Relaxed structures from a DFT study of interstitial H near the interface of pseudomorphic Si0.5Ge0.5 on Si(001)

They can include metastable forms and reference structures, such as a clean host or a free molecule. Learned potentials proposed many of the starting structures, and made any amorphous part.

A periodic cell (Ge60HSi180, charge +1), relaxed in r2SCAN:
241
Lattice="12.174 0 0 0 12.174 0 0 0 33.1968" pbc="T T T"
Ge 7.906 0.596 0.7
Si 11.587 1.819 0.685
Si 3.042 3.024 0.74
Si 6.671 4.266 0.682
Ge 10.34 5.473 0.677
Ge 1.827 6.672 0.723
Si 5.458 7.966 0.696
Ge 9.11 9.163 0.709
Ge 0.623 10.313 0.709
Si 4.263 11.573 0.735
Ge 0.024 0.025 2.121
Si 3.652 1.211 2.12
Ge 7.249 2.456 2.117
Ge 10.994 3.632 2.107
Si 2.411 4.821 2.119
Ge 6.07 6.112 2.06
Ge 9.78 7.321 2.138
Si 1.223 8.5 2.132
Si 4.888 9.764 2.106
Si 8.477 10.964 2.136
Si 1.864 0.616 3.52
Si 5.447 1.793 3.524
Ge 9.129 3.042 3.526
Si 0.627 4.259 3.526
Ge 4.23 5.477 3.506
Ge 7.897 6.729 3.531
Si 11.632 7.881 3.523
Ge 3.054 9.149 3.514
Si 6.679 10.363 3.516
Ge 10.318 11.558 3.511
Si 6.083 0.001 4.907
Ge 1.227 2.431 4.947
Ge 4.865 3.623 4.947
Si 0.022 6.068 4.893
Si 3.645 7.308 4.905
Si 7.283 8.565 4.902
Ge 10.991 9.706 4.912
Si 2.467 11.006 4.91
Ge 9.728 1.216 4.996
Ge 8.497 4.875 4.968
Si 7.855 0.618 6.33
Ge 10.397 5.477 6.349
Ge 1.845 6.66 6.314
Ge 5.474 7.902 6.292
Ge 9.122 9.09 6.324
Ge 0.647 10.42 6.334
Si 4.269 11.597 6.279
Si 11.582 1.817 6.376
Si 3.042 3.057 6.366
Si 6.692 4.22 6.356
Ge 3.664 1.219 7.745
Si 7.272 2.418 7.721
Si 10.997 3.629 7.728
Si 2.467 4.853 7.747
Ge 1.205 8.526 7.733
Ge 4.855 9.779 7.7
Ge 8.554 10.99 7.725
Si 0.015 0.042 7.786
Ge 6.085 6.053 7.752
Si 9.722 7.281 7.756
Si 5.493 1.864 9.143
Ge 9.14 3.016 9.081
Si 4.254 5.442 9.149
Si 7.929 6.692 9.122
Ge 6.706 10.367 9.147
Si 10.389 11.55 9.138
Si 1.828 0.623 9.159
Ge 0.637 4.24 9.157
Ge 11.535 7.905 9.177
Ge 3.04 9.151 9.173
Si 4.845 3.642 10.534
Ge 8.523 4.872 10.516
Si 10.923 9.754 10.549
Si 2.412 10.999 10.529
Ge 6.116 0.063 10.571
Ge 9.751 1.183 10.552
Si 1.276 2.423 10.572
Si 0.044 6.082 10.556
Ge 3.669 7.266 10.572
Ge 7.32 8.497 10.559
Ge 10.385 5.494 11.938
Ge 0.599 10.367 11.93
Ge 4.224 11.602 11.943
Si 7.945 0.619 12.001
Ge 11.619 1.806 11.968
Si 3.063 3.054 11.957
Ge 6.678 4.219 11.95
Si 1.839 6.637 11.96
Si 5.502 7.883 11.961
Si 9.136 9.183 11.954
Si 3.654 1.259 13.342
Ge 1.23 8.485 13.327
Ge 4.898 9.728 13.327
Si 8.566 10.98 13.348
Si 7.344 2.424 13.37
Ge 10.972 3.66 13.398
Si 2.451 4.857 13.364
Ge 6.068 6.077 13.399
Ge 9.703 7.34 13.355
Si 0.001 12.151 13.385
Ge 1.847 0.615 14.746
Si 10.367 11.559 14.748
Ge 5.483 1.835 14.757
Si 9.115 3.069 14.764
Si 0.649 4.277 14.75
Si 4.234 5.462 14.796
Si 7.919 6.659 14.778
Ge 11.565 7.943 14.792
Ge 3.084 9.079 14.788
Ge 6.743 10.379 14.763
Ge 9.741 1.227 16.139
Si 6.084 0.012 16.172
Ge 1.225 2.471 16.181
Si 4.872 3.669 16.165
Si 8.524 4.864 16.158
Ge 0.019 6.068 16.187
Si 3.667 7.263 16.202
Ge 7.321 8.487 16.171
Si 10.962 9.783 16.167
Ge 2.461 10.939 16.202
Si 7.892 0.619 17.526
Si 6.697 4.262 17.523
Si 9.172 9.125 17.536
Si 11.563 1.834 17.565
Si 3.078 3.062 17.557
Si 10.329 5.458 17.554
Si 1.861 6.698 17.582
Si 5.484 7.912 17.587
Si 0.598 10.357 17.569
Si 4.32 11.572 17.592
Si 8.559 10.97 18.835
Si 0.01 0.015 18.922
Si 3.659 1.233 18.914
Si 7.301 2.441 18.904
Si 10.945 3.648 18.924
Si 2.447 4.867 18.935
Si 6.089 6.068 18.912
Si 9.755 7.3 18.91
Si 1.228 8.53 18.915
Si 4.906 9.747 18.948
Si 1.837 0.619 20.276
Si 5.466 1.861 20.272
Si 9.123 3.033 20.281
Si 0.603 4.258 20.277
Si 4.266 5.486 20.293
Si 7.919 6.664 20.265
Si 11.581 7.905 20.284
Si 3.066 9.151 20.292
Si 10.346 11.567 20.25
Si 6.914 10.415 20.448
H 8.13 10.836 21.37
Si 9.705 1.197 21.632
Si 1.201 2.433 21.639
Si 8.517 4.852 21.644
Si 12.166 6.077 21.645
Si 3.634 7.307 21.646
Si 10.92 9.729 21.622
Si 2.405 10.961 21.645
Si 6.019 0.068 21.673
Si 4.858 3.666 21.656
Si 7.289 8.425 21.673
Si 7.874 0.626 23.01
Si 11.54 1.817 22.99
Si 3.025 3.047 23.002
Si 6.689 4.263 23.01
Si 10.339 5.474 23.004
Si 1.811 6.693 23.004
Si 5.448 7.896 23.019
Si 9.111 9.096 23.003
Si 0.572 10.344 22.992
Si 4.218 11.572 23.014
Si 8.492 10.948 24.34
Si 3.63 1.229 24.371
Si 7.3 2.446 24.381
Si 10.944 3.646 24.359
Si 2.424 4.872 24.367
Si 6.076 6.08 24.377
Si 9.741 7.296 24.378
Si 1.199 8.525 24.357
Si 4.859 9.744 24.361
Si 12.152 12.172 24.357
Si 1.805 0.612 25.722
Si 5.466 1.828 25.725
Si 9.126 3.05 25.735
Si 0.595 4.261 25.722
Si 4.249 5.47 25.731
Si 7.908 6.692 25.73
Si 11.563 7.909 25.734
Si 3.031 9.132 25.714
Si 6.686 10.346 25.724
Si 10.323 11.56 25.71
Si 6.074 0.001 27.08
Si 9.725 1.213 27.082
Si 1.203 2.439 27.084
Si 4.857 3.646 27.092
Si 8.513 4.87 27.096
Si 12.167 6.086 27.093
Si 3.637 7.306 27.078
Si 7.293 8.52 27.084
Si 10.94 9.742 27.081
Si 2.422 10.959 27.075
Si 7.898 0.609 28.443
Si 11.556 1.824 28.442
Si 3.032 3.043 28.447
Si 1.82 6.697 28.448
Si 5.465 7.908 28.436
Si 9.116 9.133 28.446
Si 0.599 10.354 28.435
Si 4.249 11.565 28.437
Si 6.686 4.254 28.45
Si 10.34 5.48 28.452
Si 0.004 0.004 29.804
Si 3.641 1.217 29.803
Si 7.291 2.428 29.814
Si 10.95 3.65 29.807
Si 2.431 4.874 29.807
Si 6.07 6.084 29.802
Si 9.723 7.307 29.808
Si 1.208 8.533 29.8
Si 4.859 9.736 29.791
Si 8.51 10.962 29.807
Si 1.831 0.605 31.176
Si 5.459 1.826 31.173
Si 9.125 3.037 31.165
Si 0.612 4.253 31.162
Si 4.254 5.479 31.177
Si 7.891 6.697 31.163
Si 11.555 7.921 31.153
Si 3.041 9.134 31.16
Si 6.677 10.349 31.156
Si 10.349 11.573 31.154
Si 9.762 1.222 32.526
Si 1.232 2.436 32.539
Si 4.842 3.649 32.544
Si 8.48 4.858 32.511
Si -0.001 6.092 32.493
Si 3.66 7.32 32.526
Si 7.271 8.525 32.519
Si 10.95 9.749 32.507
Si 2.467 10.959 32.536
Si 6.051 12.165 32.522

A periodic cell (Ge60HSi180, charge +1), relaxed in r2SCAN:
241
Lattice="12.174 0 0 0 12.174 0 0 0 33.1968" pbc="T T T"
Ge 7.906 0.597 0.698
Si 11.585 1.821 0.683
Si 3.04 3.025 0.739
Si 6.668 4.267 0.679
Ge 10.34 5.473 0.675
Ge 1.828 6.673 0.723
Si 5.461 7.967 0.697
Ge 9.112 9.164 0.708
Ge 0.624 10.313 0.707
Si 4.264 11.574 0.733
Ge 0.021 0.023 2.118
Si 3.648 1.209 2.119
Ge 7.246 2.454 2.115
Ge 10.992 3.631 2.107
Si 2.409 4.82 2.118
Ge 6.07 6.111 2.06
Ge 9.781 7.319 2.135
Si 1.223 8.499 2.131
Si 4.889 9.764 2.104
Si 8.476 10.963 2.134
Si 1.86 0.612 3.518
Si 5.442 1.789 3.519
Ge 9.123 3.039 3.521
Si 0.623 4.256 3.523
Ge 4.226 5.474 3.502
Ge 7.897 6.725 3.527
Si 11.631 7.879 3.52
Ge 3.053 9.147 3.51
Si 6.679 10.36 3.514
Ge 10.316 11.556 3.509
Ge 1.221 2.426 4.944
Ge 4.86 3.618 4.943
Si 0.02 6.064 4.892
Si 3.645 7.304 4.904
Si 7.284 8.559 4.899
Ge 10.989 9.7 4.91
Si 2.463 10.999 4.908
Si 6.078 12.17 4.904
Ge 9.722 1.211 4.993
Ge 8.495 4.87 4.967
Si 7.85 0.611 6.325
Si 6.684 4.214 6.349
Ge 10.392 5.471 6.345
Ge 1.842 6.657 6.309
Ge 5.473 7.898 6.287
Ge 9.12 9.084 6.321
Ge 0.642 10.412 6.333
Si 4.264 11.591 6.275
Si 11.575 1.81 6.371
Si 3.036 3.05 6.36
Ge 3.656 1.209 7.741
Si 7.263 2.41 7.716
Si 10.993 3.621 7.726
Si 2.465 4.846 7.745
Ge 1.202 8.515 7.739
Ge 4.853 9.772 7.7
Ge 8.55 10.982 7.724
Si 0.007 0.033 7.783
Ge 6.082 6.046 7.751
Si 9.72 7.272 7.758
Si 5.484 1.853 9.137
Ge 9.13 3.008 9.071
Si 4.248 5.434 9.144
Si 7.92 6.685 9.117
Ge 6.701 10.359 9.143
Si 10.382 11.541 9.136
Si 1.821 0.615 9.153
Ge 0.634 4.234 9.15
Ge 11.526 7.893 9.179
Ge 3.037 9.145 9.171
Ge 9.74 1.177 10.548
Si 4.838 3.627 10.532
Ge 8.518 4.859 10.517
Si 2.405 10.991 10.53
Ge 6.11 0.053 10.573
Si 1.274 2.412 10.569
Si 0.037 6.063 10.564
Ge 3.663 7.255 10.576
Ge 7.315 8.487 10.563
Si 10.918 9.745 10.553
Ge 6.668 4.208 11.945
Ge 10.37 5.475 11.943
Ge 0.591 10.358 11.928
Ge 4.215 11.596 11.939
Si 7.939 0.608 11.999
Ge 11.61 1.806 11.955
Si 3.062 3.04 11.957
Si 1.828 6.627 11.957
Si 5.493 7.874 11.96
Si 9.127 9.172 11.951
Ge 1.226 8.474 13.331
Ge 4.884 9.72 13.331
Si 3.659 1.244 13.358
Si 7.34 2.408 13.38
Ge 10.962 3.635 13.418
Si 2.442 4.84 13.361
Ge 6.059 6.06 13.403
Ge 9.696 7.326 13.361
Si 8.563 10.97 13.354
Si 12.168 12.155 13.37
Ge 1.829 0.615 14.732
Si 10.368 11.561 14.736
Ge 5.495 1.824 14.78
Si 9.097 3.047 14.785
Si 0.643 4.273 14.754
Si 4.219 5.446 14.789
Si 7.907 6.644 14.773
Ge 11.552 7.933 14.785
Ge 3.065 9.074 14.784
Ge 6.728 10.375 14.752
Ge 9.729 1.188 16.182
Ge 1.23 2.466 16.183
Si 4.872 3.66 16.18
Si 8.524 4.851 16.172
Ge 0.015 6.062 16.19
Si 3.658 7.246 16.195
Ge 7.302 8.479 16.159
Si 10.963 9.786 16.152
Ge 2.438 10.95 16.19
Si 6.105 12.156 16.216
Si 6.701 4.25 17.534
Si 9.171 9.099 17.481
Si 7.908 0.558 17.595
Si 11.57 1.832 17.566
Si 3.081 3.053 17.571
Si 10.331 5.444 17.559
Si 1.847 6.695 17.578
Si 5.46 7.883 17.562
Si 0.583 10.349 17.565
Si 4.28 11.566 17.564
Si 0.026 0.02 18.915
Si 3.675 1.22 18.926
Si 7.314 2.415 18.922
Si 10.954 3.641 18.93
Si 2.447 4.869 18.935
Si 6.093 6.065 18.925
Si 9.745 7.3 18.886
Si 1.206 8.521 18.922
Si 4.838 9.725 18.913
Si 8.594 10.739 19.087
H 9.009 9.516 20.017
Si 1.841 0.626 20.283
Si 5.481 1.851 20.292
Si 9.122 3.068 20.288
Si 0.606 4.273 20.281
Si 4.264 5.488 20.294
Si 7.91 6.731 20.265
Si 11.548 7.933 20.273
Si 3.021 9.141 20.287
Si 6.605 10.355 20.316
Si 10.409 11.635 20.319
Si 1.218 2.448 21.644
Si 8.516 4.903 21.636
Si 12.165 6.104 21.638
Si 3.649 7.318 21.646
Si 7.274 8.536 21.648
Si 10.972 9.772 21.646
Si 2.434 10.97 21.65
Si 6.071 0.03 21.656
Si 9.738 1.259 21.662
Si 4.869 3.669 21.655
Si 7.913 0.617 23.008
Si 11.571 1.848 23.014
Si 3.041 3.055 23.008
Si 6.698 4.279 23.005
Si 10.344 5.494 23
Si 1.82 6.708 22.999
Si 5.47 7.912 23.019
Si 9.125 9.155 22.983
Si 0.617 10.355 23.018
Si 4.253 11.579 23.013
Si 12.171 0.011 24.368
Si 3.644 1.23 24.371
Si 7.305 2.447 24.361
Si 10.955 3.671 24.37
Si 2.428 4.882 24.363
Si 6.078 6.09 24.377
Si 9.733 7.325 24.352
Si 1.222 8.53 24.372
Si 4.866 9.747 24.366
Si 8.519 10.963 24.366
Si 1.819 0.626 25.73
Si 5.477 1.838 25.721
Si 9.129 3.054 25.725
Si 0.605 4.281 25.729
Si 4.252 5.483 25.73
Si 7.913 6.708 25.721
Si 11.559 7.929 25.721
Si 3.044 9.14 25.729
Si 6.691 10.356 25.724
Si 10.343 11.576 25.726
Si 6.083 0.009 27.08
Si 9.735 1.227 27.087
Si 1.213 2.452 27.088
Si 4.865 3.657 27.087
Si 8.519 4.879 27.085
Si 12.166 6.105 27.088
Si 3.648 7.312 27.086
Si 7.3 8.53 27.084
Si 10.951 9.751 27.087
Si 2.43 10.969 27.082
Si 7.905 0.617 28.443
Si 11.564 1.837 28.446
Si 3.041 3.054 28.448
Si 6.693 4.266 28.445
Si 10.343 5.487 28.448
Si 1.821 6.711 28.447
Si 5.475 7.914 28.441
Si 9.123 9.141 28.446
Si 0.608 10.362 28.442
Si 4.256 11.576 28.44
Si 0.007 0.012 29.805
Si 3.646 1.224 29.805
Si 7.295 2.436 29.809
Si 10.954 3.659 29.808
Si 2.434 4.883 29.805
Si 6.076 6.088 29.804
Si 9.726 7.311 29.805
Si 1.214 8.54 29.805
Si 4.864 9.742 29.791
Si 8.514 10.968 29.807
Si 1.833 0.611 31.177
Si 5.463 1.833 31.171
Si 9.126 3.043 31.163
Si 0.616 4.259 31.162
Si 4.256 5.486 31.176
Si 7.896 6.7 31.165
Si 11.557 7.924 31.152
Si 3.046 9.139 31.162
Si 6.681 10.354 31.157
Si 10.352 11.578 31.154
Si 9.762 1.225 32.524
Si 1.232 2.439 32.539
Si 4.841 3.652 32.543
Si 8.481 4.859 32.511
Si 0.002 6.095 32.493
Si 3.664 7.323 32.528
Si 7.273 8.528 32.518
Si 10.951 9.752 32.505
Si 2.468 10.962 32.535
Si 6.052 12.169 32.52

A periodic cell (Ge60HSi180, charge +1), relaxed in r2SCAN:
241
Lattice="12.174 0 0 0 12.174 0 0 0 33.1968" pbc="T T T"
Ge 7.91 0.605 0.706
Si 11.591 1.828 0.69
Si 3.047 3.032 0.744
Si 6.676 4.275 0.686
Ge 10.348 5.481 0.682
Ge 1.837 6.681 0.73
Si 5.468 7.973 0.702
Ge 9.12 9.171 0.715
Ge 0.63 10.321 0.714
Si 4.27 11.581 0.739
Ge 0.027 0.03 2.122
Si 3.655 1.216 2.122
Ge 7.253 2.462 2.119
Ge 10.998 3.637 2.111
Si 2.417 4.826 2.122
Ge 6.077 6.118 2.064
Ge 9.788 7.326 2.14
Si 1.231 8.507 2.135
Si 4.895 9.771 2.107
Si 8.483 10.97 2.136
Si 1.866 0.622 3.521
Si 5.448 1.8 3.524
Ge 9.129 3.05 3.528
Si 0.629 4.266 3.527
Ge 4.233 5.483 3.507
Ge 7.902 6.737 3.533
Si 11.638 7.888 3.525
Ge 3.06 9.156 3.516
Si 6.685 10.37 3.517
Ge 10.321 11.564 3.514
Si 6.084 0.005 4.903
Ge 1.226 2.435 4.945
Ge 4.865 3.627 4.945
Si 0.026 6.072 4.892
Si 3.65 7.312 4.904
Si 7.289 8.57 4.899
Ge 10.995 9.709 4.909
Si 2.469 11.011 4.907
Ge 9.728 1.219 4.992
Ge 8.5 4.88 4.967
Si 7.854 0.622 6.326
Ge 10.397 5.483 6.346
Ge 1.847 6.666 6.311
Ge 5.478 7.909 6.288
Ge 9.125 9.095 6.321
Ge 0.648 10.424 6.332
Si 4.27 11.602 6.277
Si 11.579 1.822 6.372
Si 3.04 3.061 6.362
Si 6.689 4.226 6.352
Ge 3.662 1.221 7.738
Si 7.268 2.42 7.712
Si 10.995 3.632 7.721
Si 2.467 4.855 7.742
Ge 6.087 6.058 7.747
Ge 1.207 8.528 7.73
Ge 4.856 9.782 7.694
Ge 8.555 10.993 7.717
Si 0.012 0.043 7.777
Si 9.724 7.285 7.752
Si 5.49 1.867 9.136
Ge 9.134 3.019 9.07
Ge 0.634 4.243 9.148
Si 4.251 5.447 9.142
Si 7.926 6.697 9.115
Ge 6.705 10.371 9.138
Si 10.386 11.552 9.131
Si 1.825 0.624 9.15
Ge 11.532 7.907 9.171
Ge 3.039 9.155 9.167
Ge 9.744 1.185 10.537
Si 4.842 3.643 10.522
Ge 8.521 4.874 10.505
Si 0.042 6.081 10.549
Si 10.922 9.756 10.541
Si 2.408 11 10.522
Ge 6.114 0.063 10.56
Si 1.272 2.42 10.559
Ge 3.666 7.268 10.567
Ge 7.319 8.501 10.551
Si 3.062 3.048 11.941
Ge 6.675 4.221 11.938
Ge 10.379 5.492 11.928
Si 9.131 9.185 11.941
Ge 0.593 10.369 11.921
Ge 4.222 11.602 11.931
Si 7.942 0.619 11.989
Ge 11.611 1.805 11.952
Si 1.829 6.641 11.951
Si 5.497 7.885 11.95
Si 3.652 1.253 13.331
Si 2.447 4.849 13.341
Ge 9.701 7.342 13.342
Ge 1.225 8.488 13.321
Ge 4.891 9.727 13.318
Si 8.567 10.982 13.338
Si 7.34 2.422 13.355
Ge 10.969 3.654 13.386
Ge 6.065 6.078 13.389
Si 12.166 12.155 13.37
Ge 1.836 0.615 14.724
Ge 5.488 1.82 14.746
Si 0.653 4.266 14.73
Ge 6.737 10.382 14.743
Si 10.363 11.559 14.738
Si 9.111 3.057 14.751
Si 4.223 5.454 14.773
Si 7.917 6.663 14.762
Ge 11.549 7.95 14.781
Ge 3.07 9.079 14.772
Ge 9.733 1.218 16.14
Si 4.86 3.655 16.138
Si 8.527 4.861 16.132
Si 6.089 0 16.174
Ge 1.229 2.465 16.171
Ge 0.041 6.067 16.152
Si 3.661 7.254 16.177
Ge 7.323 8.495 16.158
Si 10.953 9.789 16.169
Ge 2.449 10.95 16.181
Si 7.897 0.595 17.541
Si 6.698 4.232 17.482
Si 10.357 5.429 17.505
Si 5.47 7.904 17.538
Si 9.152 9.146 17.541
Si 11.566 1.827 17.553
Si 3.083 3.056 17.554
Si 1.856 6.699 17.568
Si 0.588 10.357 17.554
Si 4.293 11.572 17.556
Si 6.048 6.039 18.848
Si 9.821 7.297 18.84
Si 0.006 0.009 18.914
Si 3.666 1.223 18.913
Si 7.303 2.431 18.892
Si 10.962 3.643 18.913
Si 2.452 4.871 18.921
Si 1.217 8.53 18.907
Si 4.862 9.73 18.91
Si 8.535 10.959 18.913
Si 8.028 6.392 20.033
Si 1.833 0.621 20.271
Si 5.478 1.86 20.272
Si 9.141 3.002 20.259
Si 0.617 4.26 20.271
Si 4.268 5.483 20.293
Si 11.583 7.901 20.284
Si 3.034 9.152 20.276
Si 6.672 10.426 20.253
Si 10.356 11.571 20.275
H 7.608 7.618 20.948
Si 9.747 1.205 21.649
Si 1.221 2.44 21.638
Si 0.019 6.082 21.64
Si 3.649 7.326 21.628
Si 10.966 9.745 21.625
Si 2.433 10.975 21.64
Si 6.075 0.052 21.651
Si 4.868 3.664 21.651
Si 8.553 4.8 21.66
Si 7.206 8.839 21.878
Si 7.915 0.628 23.01
Si 11.57 1.838 23.003
Si 3.04 3.056 23.005
Si 6.69 4.274 23.007
Si 10.367 5.49 23.002
Si 1.835 6.706 23.005
Si 0.609 10.36 23.002
Si 4.252 11.589 23.006
Si 5.416 7.931 23.066
Si 9.185 9.181 23.065
Si 0 0.013 24.366
Si 3.65 1.237 24.371
Si 7.309 2.453 24.374
Si 10.962 3.662 24.37
Si 2.439 4.881 24.367
Si 6.098 6.097 24.381
Si 9.74 7.303 24.378
Si 1.217 8.534 24.362
Si 4.846 9.784 24.401
Si 8.526 11.003 24.405
Si 1.825 0.626 25.728
Si 5.48 1.84 25.728
Si 9.137 3.058 25.733
Si 0.612 4.278 25.729
Si 4.262 5.487 25.73
Si 7.917 6.708 25.743
Si 11.57 7.926 25.731
Si 3.024 9.149 25.744
Si 6.694 10.363 25.744
Si 10.361 11.594 25.751
Si 6.086 0.019 27.096
Si 9.744 1.241 27.106
Si 1.22 2.453 27.09
Si 4.875 3.662 27.093
Si 8.526 4.877 27.099
Si 0.002 6.101 27.094
Si 3.651 7.316 27.087
Si 7.305 8.534 27.098
Si 10.957 9.752 27.095
Si 2.428 10.979 27.096
Si 3.047 3.058 28.45
Si 5.475 7.918 28.447
Si 7.912 0.623 28.455
Si 11.575 1.845 28.459
Si 6.699 4.267 28.456
Si 10.352 5.49 28.456
Si 1.829 6.711 28.453
Si 9.13 9.145 28.457
Si 0.609 10.366 28.453
Si 4.259 11.579 28.45
Si 0.011 0.017 29.815
Si 3.652 1.231 29.811
Si 7.301 2.441 29.822
Si 10.964 3.666 29.819
Si 2.442 4.885 29.811
Si 6.083 6.093 29.81
Si 9.734 7.315 29.813
Si 1.222 8.542 29.81
Si 4.87 9.747 29.8
Si 8.521 10.973 29.816
Si 1.839 0.617 31.183
Si 5.468 1.838 31.18
Si 9.134 3.048 31.172
Si 0.625 4.267 31.172
Si 4.263 5.49 31.182
Si 7.902 6.706 31.171
Si 11.565 7.929 31.159
Si 3.052 9.144 31.17
Si 6.687 10.359 31.164
Si 10.357 11.584 31.164
Si 6.059 0 32.526
Si 9.768 1.232 32.533
Si 1.239 2.445 32.545
Si 8.49 4.866 32.518
Si 0.01 6.102 32.501
Si 3.671 7.328 32.533
Si 7.282 8.533 32.524
Si 10.959 9.756 32.511
Si 2.475 10.968 32.541
Si 4.849 3.658 32.55
